Relaxed crystal structures

BaCuO2 (P6/mmm), relaxed in r2SCAN+U:
{"group": "P6/mmm", "cell": {"a": 7.532, "c": 4.412}, "sites": [["Ba", "1a", 0, 0, 0], ["Ba", "2d", "1/3", "2/3", 0.5], ["Cu", "3f", 0.5, 0, 0], ["O", "6l", 0.2076, 0.4152, 0]]}

BaCuO2 (C2), relaxed in r2SCAN+U:
{"group": "C2", "cell": {"a": 12.53, "b": 7.256, "c": 4.805, "beta": 90.21}, "sites": [["Ba", "2a", 0, 0, 0], ["Ba", "4c", 0.1675, 0.4882, 0.51], ["Cu", "2a", 0, 0.5065, 0], ["Cu", "4c", 0.2472, 0.748, 0.0072], ["O", "4c", 0.1005, 0.6965, 0.1452], ["O", "4c", 0.1043, 0.3118, 0.091], ["O", "4c", 0.2051, 0.9985, 0.887]]}

Cu3GaO3 (Amm2), no spin, relaxed in r2SCAN+U:
{"group": "Amm2", "cell": {"a": 7.389, "b": 3.993, "c": 4.991}, "sites": [["Cu", "2a", 0, 0, 0], ["Cu", "4c", 0.1912, 0, 0.5206], ["Ga", "2b", 0.5, 0, -0.0372], ["O", "2b", 0.5, 0, 0.5833], ["O", "4c", 0.252, 0, 0.0622]]}

Cu6HfO8 (Fm-3m), relaxed in r2SCAN+U:
{"group": "Fm-3m", "cell": {"a": 9.181}, "sites": [["Hf", "4a", 0, 0, 0], ["Cu", "24d", 0, 0.25, 0.25], ["O", "32f", 0.1386, 0.1386, 0.1386]]}

CuFeO2 (R3c), relaxed in r2SCAN+U:
{"group": "R3c", "cell": {"a": 16.15, "c": 9.915}, "sites": [["Fe", "18b", 0.0085, 0.1297, 0.25], ["Fe", "18b", 0.6672, 0.9585, 0.5762], ["Cu", "18b", 0.8005, 0.0086, 0.3312], ["Cu", "18b", 0.4662, 0.8742, 0.6742], ["O", "18b", 0.899, 0.0077, 0.2394], ["O", "18b", 0.6967, 0.012, 0.4003], ["O", "18b", 0.5428, 0.8507, 0.5617], ["O", "18b", 0.3839, 0.8914, 0.7835]]}
